Relaxed point defects in CuTaN2 (R-3m)

Each is one defect in a periodic cell, named by the atoms that it adds and removes. Nearby atoms may have rearranged, and its site needn't be the most stable one. Unless it was free, the lattice is the bulk crystal's, which may come from another functional.

N in place of one Ta atom (Cu18N37Ta17, charge -5, atomic moments summing to 0.8 μB), loosely relaxed in r2SCAN:
72
Lattice="-3.1393 -7.2499 5.7961 -7.8482 -0.9062 -5.7961 0 -9.0623 -5.7961" pbc="T T T"
N -7.773 -9.982 -9.788
Ta -7.883 -8.116 -8.822
Ta -6.255 -10.846 -8.469
N -7.887 -11.723 -7.664
N -3.139 -9.016 -7.659
N -9.406 -14.444 -7.598
N -6.234 -9.026 -7.646
N -7.87 -6.457 -7.624
Cu -7.758 -11.927 -5.852
Cu -9.095 -14.524 -5.8
Cu -4.685 -11.69 -5.766
Cu -6.135 -9.204 -5.819
Cu -3.12 -9.149 -5.829
Cu -7.911 -6.22 -5.792
Cu -4.688 -6.188 -5.802
Cu -6.363 -3.801 -5.651
N -9.663 -8.74 -4.207
N -7.65 -12.16 -4.093
N -9.405 -14.518 -3.992
N -6.243 -14.544 -3.96
N -3.125 -8.994 -3.997
N -6.15 -8.914 -4.028
N -4.601 -6.341 -3.971
N -4.7 -11.811 -3.93
N -7.797 -6.253 -3.948
N -1.557 -6.289 -3.949
N -6.286 -3.582 -3.863
N -3.101 -3.564 -3.932
Ta -1.584 -9.985 -3.192
Ta -4.669 -4.549 -3.166
Ta -7.819 -15.452 -3.064
Ta -9.284 -12.601 -3.088
Ta -4.821 -10.005 -3.066
Ta -9.377 -7.318 -2.977
Ta -6.361 -7.367 -2.844
Ta -3.113 -12.646 -2.706
Ta -3.157 -7.259 -2.734
Ta -7.775 -4.577 -2.689
Ta -1.485 -4.526 -2.693
Ta -3.081 -1.802 -2.745
Ta -6.28 -12.605 -2.646
N -8.88 -10.567 -2.572
N -3.046 -10.801 -1.881
N -1.516 -8.179 -1.947
N -4.675 -13.661 -1.813
N -7.909 -13.548 -1.842
N -6.013 -10.901 -1.758
N -4.709 -8.159 -1.841
N -7.871 -7.916 -1.781
N -6.181 -5.392 -1.842
N -3.151 -5.413 -1.836
N -4.672 -2.713 -1.81
N -1.57 -2.7 -1.813
N -9.74 -11.071 -1.641
Cu -1.849 -8.11 -0.164
Cu -4.764 -13.508 0.017
Cu -6.302 -11.03 0.034
Cu -3.106 -10.84 -0.031
Cu -4.627 -8.017 -0.006
Cu -7.839 -7.945 0.033
Cu -6.318 -5.455 -0.006
Cu -3.124 -5.487 0.013
Cu -1.55 -2.708 0.025
Cu -0.012 -0.083 -0.038
N -3.198 -10.93 1.826
N -4.739 -8.167 1.824
N -7.853 -8.187 1.856
N -3.158 -5.316 1.863
N -1.577 -2.769 1.852
Ta -2.984 -9.055 2.741
Ta -4.664 -6.331 2.72
N -3.082 -7.309 3.913

Cu in place of one N atom (Cu19N35Ta18, charge +2), loosely relaxed in r2SCAN:
72
Lattice="-3.1393 -7.2499 5.7961 -7.8482 -0.9062 -5.7961 0 -9.0623 -5.7961" pbc="T T T"
Ta -6.152 -10.947 -8.532
Ta -7.812 -8.019 -8.45
N -9.417 -14.457 -7.657
N -7.836 -11.76 -7.686
N -6.282 -9.081 -7.708
N -3.165 -9.031 -7.667
N -7.882 -6.276 -7.611
Cu -9.414 -14.667 -5.814
Cu -4.762 -11.662 -5.783
Cu -7.821 -11.623 -5.827
Cu -3.352 -9.217 -5.831
Cu -9.355 -9.108 -5.755
Cu -6.3 -9.143 -5.847
Cu -7.869 -6.264 -5.765
Cu -4.643 -6.308 -5.804
Cu -6.365 -3.594 -5.821
Cu -7.432 -1.146 -5.659
Cu -1.348 -8.297 -4.642
N -9.488 -14.494 -3.965
N -6.263 -14.483 -3.975
N -7.831 -11.815 -3.987
N -4.751 -11.818 -3.953
N -3.124 -9.05 -3.967
N -6.281 -8.997 -3.998
N -1.551 -6.375 -3.961
N -6.274 -3.578 -3.985
N -3.143 -3.599 -3.986
N -1.606 -11.728 -3.936
N -9.476 -9.04 -3.91
N -7.847 -6.385 -3.925
N -4.685 -6.399 -3.946
Ta -7.86 -15.412 -3.173
Ta -7.849 -9.955 -3.154
Ta -4.721 -9.98 -3.119
Ta -7.853 -4.565 -3.118
Ta -4.676 -4.593 -3.073
Ta -1.55 -4.53 -3.133
Ta -3.167 -12.763 -3.022
Ta -9.363 -12.643 -2.967
Ta -3.076 -1.777 -2.761
Ta -9.437 -7.258 -2.654
Ta -6.3 -7.214 -2.722
Ta -3.197 -7.235 -2.687
Ta -6.274 -12.664 -2.611
Ta -1.667 -10.073 -2.629
N -7.887 -13.626 -1.864
N -9.355 -10.898 -1.858
N -6.289 -10.82 -1.885
N -6.289 -5.394 -1.879
N -3.155 -5.394 -1.873
N -4.675 -13.608 -1.842
N -3.238 -10.882 -1.831
N -7.838 -8.216 -1.837
N -4.716 -8.192 -1.808
N -1.538 -8.169 -1.825
N -4.699 -2.769 -1.821
N -1.581 -2.773 -1.831
Cu -4.758 -13.331 -0.014
Cu -6.242 -10.983 -0.042
Cu -3.218 -10.874 0.007
Cu -7.936 -8.084 0.005
Cu -4.67 -8.023 0.038
Cu -3.145 -5.589 -0.024
Cu -6.304 -5.523 -0.032
Cu -1.442 -2.708 0.016
N -3.115 -10.819 1.843
N -7.85 -8.211 1.836
N -3.105 -5.471 1.834
N -4.719 -8.188 1.884
Ta -4.733 -6.37 2.769
Ta -3.102 -9.073 3.112
N -3.158 -7.255 4.042

Cu in place of one N atom (Cu19N35Ta18, charge +4), loosely relaxed in r2SCAN:
72
Lattice="-3.1393 -7.2499 5.7961 -7.8482 -0.9062 -5.7961 0 -9.0623 -5.7961" pbc="T T T"
Ta -6.104 -10.992 -8.447
Ta -7.828 -7.967 -8.379
N -6.291 -9.079 -7.705
N -7.851 -11.737 -7.637
N -3.183 -9.077 -7.65
N -7.874 -6.247 -7.568
Cu -9.447 -14.534 -5.804
Cu -7.931 -11.682 -5.792
Cu -4.683 -11.744 -5.787
Cu -3.444 -9.313 -5.826
Cu -6.3 -9.094 -5.841
Cu -9.397 -9.013 -5.795
Cu -4.681 -6.293 -5.811
Cu -6.295 -3.582 -5.767
Cu -7.88 -6.389 -5.741
Cu -1.523 -8.189 -4.841
N -7.811 -11.791 -3.96
N -4.762 -11.818 -3.962
N -3.048 -9.147 -3.985
N -6.3 -8.996 -3.989
N -4.664 -6.425 -3.958
N -1.465 -6.385 -3.955
N -3.127 -3.614 -4.02
N -9.522 -14.503 -3.945
N -6.267 -14.5 -3.938
N -1.559 -11.727 -3.912
N -9.466 -9.091 -3.941
N -7.81 -6.309 -3.912
N -6.294 -3.538 -3.926
Ta -7.871 -15.4 -3.152
Ta -4.703 -4.598 -3.17
Ta -3.167 -12.749 -3.116
Ta -4.755 -9.978 -3.145
Ta -9.412 -7.243 -3.09
Ta -1.569 -4.487 -3.071
Ta -9.357 -12.621 -3.04
Ta -7.841 -9.953 -3.024
Ta -3.058 -1.76 -2.954
Ta -6.307 -7.257 -2.679
Ta -3.184 -7.204 -2.685
Ta -7.89 -4.576 -2.721
Ta -6.282 -12.693 -2.621
Ta -1.735 -10.102 -2.63
N -7.895 -13.629 -1.867
N -6.259 -10.818 -1.893
N -1.535 -8.181 -1.865
N -9.457 -5.45 -1.861
N -3.153 -5.399 -1.896
N -4.652 -13.577 -1.836
N -9.362 -10.898 -1.826
N -3.243 -10.905 -1.806
N -7.883 -8.175 -1.847
N -4.696 -8.212 -1.833
N -6.231 -5.413 -1.84
N -4.648 -2.801 -1.815
N -1.6 -2.752 -1.838
Cu -6.244 -10.993 -0.06
Cu -3.084 -5.588 -0.055
Cu -4.622 -13.227 -0.007
Cu -3.124 -10.885 0.027
Cu -10.47 -8.468 -0.034
Cu -7.891 -8.129 0.004
Cu -4.643 -8.074 0.018
Cu -6.336 -5.544 0.012
Cu -1.554 -2.658 0.026
N -7.893 -8.229 1.844
N -3.164 -5.465 1.791
N -3.126 -10.81 1.866
N -4.695 -8.137 1.87
Ta -4.765 -6.371 2.998
Ta -3.117 -9.063 3.157
N -3.133 -7.206 3.993

Cu in place of one N atom (Cu19N35Ta18, charge +3, atomic moments summing to 0.6 μB), loosely relaxed in r2SCAN:
72
Lattice="-3.1393 -7.2499 5.7961 -7.8482 -0.9062 -5.7961 0 -9.0623 -5.7961" pbc="T T T"
Ta -6.132 -10.966 -8.479
Ta -7.822 -7.99 -8.422
N -9.42 -14.459 -7.651
N -7.84 -11.762 -7.678
N -6.287 -9.082 -7.706
N -3.165 -9.034 -7.672
N -7.877 -6.27 -7.585
Cu -9.455 -14.678 -5.805
Cu -4.753 -11.667 -5.771
Cu -7.82 -11.616 -5.824
Cu -3.373 -9.232 -5.838
Cu -9.346 -9.1 -5.763
Cu -6.3 -9.146 -5.847
Cu -4.643 -6.31 -5.8
Cu -6.354 -3.573 -5.809
Cu -7.88 -6.273 -5.746
Cu -1.42 -8.253 -4.724
N -9.506 -14.498 -3.952
N -6.278 -14.484 -3.978
N -7.829 -11.809 -3.985
N -3.082 -9.097 -3.969
N -6.28 -8.998 -3.999
N -1.507 -6.379 -3.959
N -6.274 -3.558 -3.97
N -3.138 -3.605 -3.996
N -4.754 -11.825 -3.946
N -1.604 -11.716 -3.934
N -9.475 -9.037 -3.916
N -7.846 -6.378 -3.913
N -4.675 -6.41 -3.944
Ta -7.869 -15.42 -3.163
Ta -7.857 -9.952 -3.151
Ta -4.741 -9.983 -3.13
Ta -7.858 -4.553 -3.091
Ta -4.676 -4.602 -3.097
Ta -1.559 -4.508 -3.126
Ta -3.166 -12.775 -3.03
Ta -9.343 -12.636 -2.97
Ta -3.075 -1.765 -2.779
Ta -9.424 -7.251 -2.665
Ta -6.304 -7.217 -2.715
Ta -3.185 -7.236 -2.673
Ta -6.273 -12.674 -2.609
Ta -1.701 -10.089 -2.613
N -7.888 -13.634 -1.859
N -9.351 -10.892 -1.85
N -6.276 -10.817 -1.894
N -6.278 -5.395 -1.88
N -3.159 -5.402 -1.879
N -4.671 -13.609 -1.847
N -3.242 -10.892 -1.809
N -7.84 -8.215 -1.828
N -4.708 -8.199 -1.821
N -1.532 -8.181 -1.836
N -4.678 -2.778 -1.802
N -1.577 -2.771 -1.838
Cu -6.241 -10.981 -0.051
Cu -4.714 -13.289 -0.02
Cu -3.225 -10.887 0.024
Cu -7.946 -8.088 0.015
Cu -4.657 -8.02 0.023
Cu -3.153 -5.598 -0.029
Cu -6.293 -5.526 -0.034
Cu -1.434 -2.683 0.015
Cu -10.571 -8.403 0.061
N -7.868 -8.224 1.847
N -3.102 -5.472 1.826
N -3.112 -10.821 1.856
N -4.721 -8.192 1.869
Ta -4.739 -6.37 2.749
Ta -3.093 -9.075 3.103
N -3.176 -7.242 4.019

Cu in place of one Ta atom (Cu19N36Ta17, charge -4), loosely relaxed in r2SCAN:
72
Lattice="-3.1393 -7.2499 5.7961 -7.8482 -0.9062 -5.7961 0 -9.0623 -5.7961" pbc="T T T"
N -7.819 -9.959 -9.759
Ta -6.271 -10.901 -8.672
Ta -7.828 -8.173 -8.488
N -7.858 -11.74 -7.656
N -3.169 -9.077 -7.68
N -9.468 -14.49 -7.645
N -6.252 -9.089 -7.65
N -7.853 -6.358 -7.623
Cu -3.065 -8.897 -5.857
Cu -9.319 -14.481 -5.802
Cu -7.968 -11.964 -5.848
Cu -4.596 -11.873 -5.812
Cu -0.141 -9.017 -5.798
Cu -6.292 -8.922 -5.818
Cu -4.671 -6.471 -5.844
Cu -7.854 -6.285 -5.78
Cu -6.503 -3.737 -5.779
N -7.814 -12.006 -4.051
N -9.566 -8.962 -4.067
N -9.48 -14.553 -3.959
N -6.213 -14.544 -3.951
N -4.72 -11.757 -3.973
N -3.108 -9.051 -4.024
N -6.035 -9.038 -4.031
N -4.704 -6.284 -4.005
N -1.533 -6.313 -3.951
N -7.854 -6.297 -3.94
N -3.108 -3.655 -3.934
N -6.281 -3.636 -3.949
Ta -3.108 -7.22 -3.157
Ta -7.822 -15.377 -3.136
Ta -3.171 -12.713 -3.127
Ta -1.6 -9.969 -3.083
Ta -6.279 -7.395 -3.089
Ta -3.066 -1.822 -3.07
Ta -9.382 -12.607 -3.047
Ta -6.347 -12.619 -2.899
Ta -9.339 -7.344 -2.939
Ta -4.782 -4.511 -2.896
Ta -4.773 -9.969 -2.714
Ta -1.602 -4.518 -2.674
Ta -7.87 -4.566 -2.632
N -7.847 -13.628 -1.888
N -3.075 -10.862 -1.899
N -1.619 -8.167 -1.905
N -4.713 -8.122 -1.878
N -4.719 -2.724 -1.854
N -4.646 -13.574 -1.839
N -9.585 -11.011 -1.826
N -6.2 -10.971 -1.775
N -7.802 -7.995 -1.84
N -3.144 -5.488 -1.848
N -6.237 -5.4 -1.813
N -1.633 -2.694 -1.849
Cu -7.94 -9.947 -1.567
Cu -1.569 -8.059 -0.079
Cu -4.725 -13.677 0.006
Cu -6.058 -10.79 0.044
Cu -3.206 -10.829 -0.049
Cu -4.679 -8.212 -0.034
Cu -7.748 -7.936 -0.007
Cu -6.42 -5.485 0.016
Cu -3.094 -5.358 -0.004
Cu -1.557 -2.864 -0.02
N -3.171 -10.889 1.807
N -7.865 -8.186 1.815
N -4.721 -8.131 1.816
N -3.193 -5.457 1.839
N -1.516 -2.754 1.823
Ta -3.018 -9.059 2.766
Ta -4.692 -6.325 3.129
N -3.098 -7.295 3.96

Cu in place of one Ta atom (Cu19N36Ta17, charge -3, atomic moments summing to 0.9 μB), loosely relaxed in r2SCAN:
72
Lattice="-3.1393 -7.2499 5.7961 -7.8482 -0.9062 -5.7961 0 -9.0623 -5.7961" pbc="T T T"
N -7.826 -9.956 -9.751
Ta -6.277 -10.906 -8.73
Ta -7.823 -8.179 -8.465
N -7.848 -11.74 -7.66
N -6.25 -9.105 -7.652
N -3.168 -9.068 -7.669
N -9.461 -14.501 -7.644
N -7.843 -6.355 -7.627
Cu -7.975 -11.981 -5.856
Cu -9.374 -8.995 -5.852
Cu -9.325 -14.476 -5.801
Cu -4.583 -11.883 -5.804
Cu -0.152 -9.004 -5.79
Cu -6.307 -8.884 -5.829
Cu -3.067 -8.907 -5.845
Cu -4.679 -6.459 -5.838
Cu -7.847 -6.298 -5.785
Cu -6.497 -3.779 -5.773
N -7.802 -12.016 -4.062
N -9.472 -14.558 -3.954
N -4.73 -11.76 -3.959
N -3.113 -9.053 -4.01
N -9.537 -8.984 -4.044
N -6.029 -9.022 -4.046
N -4.694 -6.273 -3.995
N -6.213 -14.539 -3.939
N -7.859 -6.298 -3.944
N -1.534 -6.313 -3.946
N -3.103 -3.654 -3.94
N -6.272 -3.648 -3.945
Ta -7.8 -15.391 -3.099
Ta -3.184 -12.709 -3.122
Ta -9.378 -12.649 -3.114
Ta -1.611 -9.98 -3.061
Ta -6.256 -7.365 -3.124
Ta -3.1 -7.222 -3.141
Ta -3.067 -1.842 -3.068
Ta -6.359 -12.623 -2.876
Ta -9.336 -7.325 -2.949
Ta -4.77 -4.503 -2.832
Ta -4.788 -9.945 -2.724
Ta -1.582 -4.527 -2.693
Ta -7.867 -4.556 -2.632
N -7.86 -13.62 -1.883
N -3.096 -10.862 -1.898
N -1.617 -8.167 -1.886
N -4.723 -8.116 -1.872
N -4.706 -2.711 -1.851
N -1.618 -2.697 -1.852
N -4.663 -13.567 -1.835
N -9.568 -11.044 -1.811
N -6.279 -10.907 -1.792
Cu -8.034 -9.894 -1.805
N -7.778 -7.986 -1.83
N -3.135 -5.482 -1.843
N -6.245 -5.406 -1.807
Cu -4.741 -13.689 0.01
Cu -6.062 -10.802 0.03
Cu -3.203 -10.833 -0.049
Cu -4.688 -8.197 -0.022
Cu -7.726 -7.931 -0.004
Cu -6.415 -5.492 0.024
Cu -3.119 -5.358 0.003
Cu -1.563 -2.861 -0.019
N -3.171 -10.88 1.804
N -7.855 -8.182 1.814
N -4.704 -8.132 1.833
N -3.175 -5.464 1.848
N -1.527 -2.75 1.825
Ta -3.018 -9.066 2.786
Ta -4.686 -6.334 3.141
N -3.087 -7.3 3.971

Ta in place of one N atom (Cu18N35Ta19, charge +2), loosely relaxed in r2SCAN:
72
Lattice="-3.1393 -7.2499 5.7961 -7.8482 -0.9062 -5.7961 0 -9.0623 -5.7961" pbc="T T T"
Ta -7.839 -8.025 -8.63
Ta -6.219 -10.875 -8.397
N -9.465 -14.488 -7.668
N -6.355 -9.046 -7.664
N -7.856 -11.792 -7.557
N -3.169 -9.068 -7.625
N -7.821 -6.311 -7.64
Cu -9.318 -14.409 -5.822
Cu -4.663 -11.808 -5.813
Cu -9.328 -9.056 -5.793
Cu -6.348 -9.149 -5.79
Cu -3.006 -8.974 -5.781
Cu -7.941 -6.389 -5.786
Cu -4.647 -6.26 -5.803
Cu -5.77 -3.892 -5.844
Cu -7.964 -11.758 -5.725
Ta -7.86 -2.452 -4.951
N -6.374 -3.516 -4.068
N -9.417 -14.481 -3.977
N -4.744 -11.765 -3.981
N -4.771 -6.395 -3.963
N -3.096 -3.612 -3.967
N -6.255 -14.464 -3.92
N -7.79 -11.738 -3.903
N -9.394 -9.089 -3.925
N -3.078 -9.082 -3.934
N -6.306 -9.017 -3.93
N -7.851 -6.267 -3.938
N -1.584 -6.265 -3.947
Ta -9.417 -12.603 -3.147
Ta -3.142 -12.632 -3.136
Ta -4.732 -9.942 -3.07
Ta -9.388 -7.242 -3.134
Ta -3.14 -7.196 -3.083
Ta -4.716 -4.45 -3.116
Ta -3.115 -1.743 -3.058
Ta -7.792 -15.349 -3.048
Ta -6.298 -12.7 -2.713
Ta -7.843 -9.937 -2.701
Ta -6.212 -7.273 -2.702
Ta -1.608 -4.503 -2.68
Ta -1.64 -9.96 -2.603
Ta -7.866 -4.623 -2.638
N -1.529 -8.114 -1.872
N -3.203 -5.438 -1.87
N -7.864 -13.601 -1.848
N -4.642 -13.529 -1.84
N -3.193 -10.962 -1.84
N -9.415 -10.916 -1.827
N -6.222 -10.835 -1.83
N -4.671 -8.167 -1.833
N -7.888 -8.103 -1.812
N -6.231 -5.394 -1.832
N -4.648 -2.82 -1.849
N -1.602 -2.671 -1.8
Cu -4.78 -13.508 0.006
Cu -6.285 -10.952 0.003
Cu -3.071 -10.88 0.015
Cu -7.824 -8.05 0.034
Cu -4.762 -8.092 0.02
Cu -6.324 -5.513 0.028
Cu -3.174 -5.421 -0.006
Cu -2.082 -3.055 -0.032
Cu -3.182 -15.45 0.124
N -1.468 -2.634 1.736
N -3.181 -10.814 1.867
N -7.886 -8.161 1.882
N -4.666 -8.114 1.882
N -3.195 -5.511 1.864
Ta -3.142 -9.03 3.001
Ta -4.662 -6.332 3.172
N -3.126 -7.281 4.117

Ta in place of one N atom (Cu18N35Ta19, charge +4), loosely relaxed in r2SCAN:
72
Lattice="-3.1393 -7.2499 5.7961 -7.8482 -0.9062 -5.7961 0 -9.0623 -5.7961" pbc="T T T"
Ta -7.87 -8.013 -8.565
Ta -6.272 -10.888 -8.104
N -3.184 -9.027 -7.687
N -7.897 -6.294 -7.656
N -7.949 -11.773 -7.615
N -6.32 -8.991 -7.603
Cu -9.637 -14.483 -5.8
Cu -7.769 -11.651 -5.773
Cu -3.205 -9.168 -5.827
Cu -6.344 -9.127 -5.758
Cu -9.331 -9.039 -5.805
Cu -7.855 -6.339 -5.799
Cu -4.75 -6.322 -5.779
Cu -6.173 -4.191 -5.845
Cu -4.673 -11.745 -5.725
Cu -0.653 -8.67 -5.601
Ta -6.417 -1.751 -4.987
N -9.474 -14.51 -3.965
N -6.308 -14.48 -3.974
N -1.586 -11.791 -3.958
N -3.16 -9.014 -3.979
N -6.3 -3.494 -4.036
N -3.169 -3.53 -3.971
N -7.799 -11.783 -3.936
N -4.748 -11.828 -3.893
N -9.466 -9.069 -3.931
N -6.323 -8.988 -3.926
N -4.724 -6.384 -3.928
N -1.603 -6.357 -3.948
N -7.84 -6.347 -3.941
Ta -9.435 -12.613 -3.097
Ta -4.738 -9.962 -3.14
Ta -4.701 -4.569 -3.061
Ta -1.594 -4.524 -3.129
Ta -7.849 -15.324 -2.987
Ta -7.853 -9.947 -2.978
Ta -9.435 -7.258 -2.99
Ta -1.669 -10.023 -2.932
Ta -7.934 -4.582 -2.948
Ta -3.192 -12.715 -2.74
Ta -3.166 -7.218 -2.733
Ta -3.095 -1.829 -2.705
Ta -6.3 -12.636 -2.625
Ta -6.292 -7.238 -2.639
N -3.159 -10.82 -1.888
N -1.524 -8.196 -1.895
N -6.272 -5.353 -1.874
N -3.158 -5.385 -1.875
N -7.905 -13.64 -1.843
N -4.725 -13.645 -1.813
N -9.41 -10.923 -1.839
N -6.292 -10.815 -1.834
N -7.9 -8.151 -1.793
N -4.7 -8.189 -1.804
N -9.388 -5.421 -1.831
N -4.626 -2.813 -1.768
N -1.585 -2.751 -1.822
Cu -4.726 -13.485 0.018
Cu -6.254 -10.996 -0.004
Cu -3.195 -10.941 -0.04
Cu -4.734 -8.058 0.038
Cu -7.341 -7.886 -0.006
Cu -6.175 -5.485 -0.025
Cu -3.135 -5.477 -0.016
Cu -1.619 -2.572 0.011
N -3.146 -10.829 1.806
N -8.039 -8.194 1.777
N -4.7 -8.192 1.882
N -3.145 -5.392 1.85
Ta -4.743 -6.366 2.705
Ta -3.128 -9.001 3.129
N -3.141 -7.235 4.062

Ta in place of one N atom (Cu18N35Ta19, charge +6), loosely relaxed in r2SCAN:
72
Lattice="-3.1393 -7.2499 5.7961 -7.8482 -0.9062 -5.7961 0 -9.0623 -5.7961" pbc="T T T"
Ta -6.23 -10.921 -8.697
Ta -7.884 -8.027 -8.49
N -7.848 -11.72 -7.656
N -6.294 -9.075 -7.743
N -3.256 -9.009 -7.675
N -9.463 -14.492 -7.609
N -7.93 -6.294 -7.567
Cu -6.429 -9.073 -5.865
Cu -9.431 -14.38 -5.759
Cu -4.66 -11.747 -5.824
Cu -7.927 -11.64 -5.772
Cu -3.14 -9.105 -5.804
Cu -4.679 -6.403 -5.756
Cu -9.36 -9.104 -5.734
Cu -7.981 -6.442 -5.723
Cu -6.298 -4.489 -5.732
Cu -0.458 -8.927 -5.072
N -6.315 -3.532 -4.101
N -6.299 -14.437 -3.968
N -4.774 -11.784 -3.972
N -6.314 -8.968 -3.991
N -3.145 -3.525 -3.981
N -9.517 -14.383 -3.907
N -7.892 -11.797 -3.901
N -1.582 -11.777 -3.904
N -9.46 -9.041 -3.87
N -3.09 -9.05 -3.944
N -7.871 -6.364 -3.865
N -4.753 -6.41 -3.907
N -1.567 -6.374 -3.924
Ta -7.982 -15.447 -3.166
Ta -3.204 -12.671 -3.079
Ta -7.793 -9.976 -3.116
Ta -4.715 -9.946 -3.115
Ta -4.739 -4.524 -3.149
Ta -1.625 -4.525 -3.103
Ta -9.444 -7.166 -2.97
Ta -9.417 -12.656 -2.737
Ta -1.698 -10.011 -2.686
Ta -6.267 -7.206 -2.712
Ta -3.174 -7.199 -2.699
Ta -7.937 -4.521 -2.723
Ta -6.332 -12.629 -2.599
Ta -3.106 -1.823 -2.635
N -6.299 -10.787 -1.868
N -6.247 -5.354 -1.867
N -3.157 -5.357 -1.888
N -4.778 -2.74 -1.885
N -7.887 -13.612 -1.804
N -4.716 -13.623 -1.829
N -3.236 -10.888 -1.833
N -4.718 -8.189 -1.796
N -1.566 -8.157 -1.801
N -1.586 -2.721 -1.793
N -9.372 -10.769 -1.624
N -7.913 -8.228 -1.644
Ta -9.303 -9.11 -0.448
Cu -4.753 -13.571 0.024
Cu -6.17 -10.932 -0.024
Cu -3.142 -10.833 0.034
Cu -7.103 -7.648 0.042
Cu -3.128 -5.482 -0.019
Cu -6.274 -5.305 -0.017
Cu -4.617 -8.126 0.065
Cu -1.763 -2.671 0.053
N -8.04 -8.155 1.621
N -3.096 -10.814 1.91
N -4.716 -8.145 1.938
N -3.176 -5.5 1.869
Ta -4.918 -6.25 2.846
Ta -3.201 -9.047 2.856
N -2.903 -7.408 4.368

Ta in place of one N atom (Cu18N35Ta19, charge +8), loosely relaxed in r2SCAN:
72
Lattice="-3.1393 -7.2499 5.7961 -7.8482 -0.9062 -5.7961 0 -9.0623 -5.7961" pbc="T T T"
Ta -7.843 -7.957 -8.49
Ta -6.1 -10.971 -8.412
N -7.855 -11.753 -7.659
N -6.351 -9.093 -7.629
N -3.21 -9.146 -7.594
N -7.781 -6.285 -7.575
Ta -8.077 -2.834 -6.193
Cu -9.308 -9.076 -5.86
Cu -9.29 -14.175 -5.774
Cu -7.935 -11.683 -5.79
Cu -3.401 -8.997 -5.766
Cu -7.858 -6.558 -5.776
Cu -4.724 -6.398 -5.787
Cu -5.681 -3.783 -5.761
Cu -4.845 -11.821 -5.72
Cu -6.341 -9.089 -5.741
N -3.134 -9.133 -3.951
N -9.36 -9.028 -3.987
N -7.759 -6.225 -3.998
N -6.329 -14.568 -3.883
N -9.484 -14.504 -3.934
N -4.668 -11.886 -3.89
N -7.88 -11.679 -3.926
N -6.356 -9.036 -3.869
N -4.748 -6.411 -3.934
N -1.524 -6.29 -3.854
N -3.035 -3.653 -3.889
N -6.168 -3.536 -3.942
Ta -9.259 -7.11 -3.224
Ta -9.426 -12.666 -3.081
Ta -6.379 -12.715 -3.058
Ta -4.803 -9.975 -3.057
Ta -3.07 -7.312 -3.073
Ta -4.684 -4.618 -3.05
Ta -3.192 -1.792 -3.061
Ta -7.759 -4.484 -2.853
Ta -7.865 -15.368 -2.66
Ta -1.702 -10.074 -2.746
Ta -3.327 -12.85 -2.62
Ta -7.821 -9.919 -2.606
Ta -6.188 -7.268 -2.62
Ta -1.673 -4.52 -2.624
N -1.528 -8.229 -1.938
N -9.357 -5.422 -1.875
N -7.887 -13.528 -1.839
N -6.264 -10.882 -1.812
N -3.132 -10.947 -1.825
N -4.671 -8.233 -1.823
N -7.949 -8.048 -1.808
N -3.18 -5.489 -1.789
N -6.24 -5.368 -1.826
N -4.625 -2.73 -1.753
N -4.821 -13.638 -1.721
N -9.599 -10.78 -1.72
N -1.534 -2.737 -1.596
Cu -10.096 -7.232 -0.616
Cu -3.064 -10.905 0.027
Cu -6.248 -10.83 0.039
Cu -7.798 -8.164 0.049
Cu -4.706 -8.22 0.019
Cu -6.296 -5.439 0.045
Cu -4.729 -13.599 0.112
Cu -3.175 -5.516 0.076
Cu -2.421 -3.137 0.334
N -1.088 -2.236 1.465
N -3.192 -10.865 1.869
N -7.905 -8.207 1.898
N -4.718 -8.097 1.875
N -3.211 -5.471 1.956
Ta -3.064 -9.031 2.547
Ta -4.795 -6.411 3.066
N -3.428 -7.536 4.322

Ta in place of one N atom (Cu18N35Ta19, charge -2), loosely relaxed in r2SCAN:
72
Lattice="-3.1393 -7.2499 5.7961 -7.8482 -0.9062 -5.7961 0 -9.0623 -5.7961" pbc="T T T"
Ta -7.822 -8.28 -9.137
Ta -6.295 -10.909 -8.364
N -6.383 -9.014 -7.674
N -3.11 -9.103 -7.572
N -7.844 -6.412 -7.637
N -7.858 -11.87 -7.473
Cu -5.772 -3.843 -5.852
Cu -9.362 -14.514 -5.788
Cu -4.62 -11.848 -5.819
Cu -9.258 -9.135 -5.841
Cu -6.4 -9.066 -5.8
Cu -7.864 -6.481 -5.798
Cu -4.786 -6.286 -5.763
Cu -7.904 -11.759 -5.671
Cu -2.864 -9.057 -5.733
Ta -7.856 -2.263 -4.761
N -6.309 -3.459 -4.086
N -4.735 -11.769 -3.998
N -1.55 -11.576 -4.022
N -9.383 -9.091 -3.975
N -7.831 -6.326 -3.96
N -1.622 -6.274 -3.969
N -3.082 -3.657 -3.965
N -6.27 -14.553 -3.925
N -9.328 -14.466 -3.941
N -7.864 -11.762 -3.86
N -6.318 -9.061 -3.932
N -3.088 -9.097 -3.888
N -4.781 -6.413 -3.927
Ta -6.277 -12.738 -3.059
Ta -4.746 -9.953 -3.071
Ta -4.821 -4.464 -3.11
Ta -3.15 -1.842 -3.076
Ta -3.03 -12.633 -3.021
Ta -9.448 -7.256 -3.019
Ta -3.146 -7.211 -3.046
Ta -7.879 -4.581 -2.945
Ta -7.829 -15.469 -2.734
Ta -9.447 -12.75 -2.743
Ta -7.823 -10.017 -2.683
Ta -6.256 -7.247 -2.618
Ta -1.592 -4.561 -2.609
Ta -1.617 -9.97 -2.459
N -4.711 -13.551 -1.854
N -1.473 -8.091 -1.916
N -7.804 -13.595 -1.803
N -3.231 -10.99 -1.777
N -9.472 -10.866 -1.816
N -6.229 -10.888 -1.849
N -4.682 -8.201 -1.828
N -7.894 -8.149 -1.803
N -9.446 -5.469 -1.834
N -3.186 -5.491 -1.843
N -6.265 -5.406 -1.827
N -4.627 -2.847 -1.839
N -1.568 -2.692 -1.834
Cu -3.191 -15.44 -0.14
Cu -4.667 -13.475 -0.015
Cu -6.255 -10.927 -0.009
Cu -4.869 -8.147 0.005
Cu -6.27 -5.622 0.02
Cu -3.174 -5.274 -0.009
Cu -2.032 -2.847 -0.038
Cu -3.246 -10.889 0.062
Cu -7.796 -8.136 0.051
N -4.712 -8.151 1.844
N -3.162 -5.467 1.832
N -3.131 -10.923 1.9
N -7.844 -8.126 1.9
Ta -3.137 -9.091 2.726
Ta -4.681 -6.311 3.12
N -3.097 -7.283 3.941
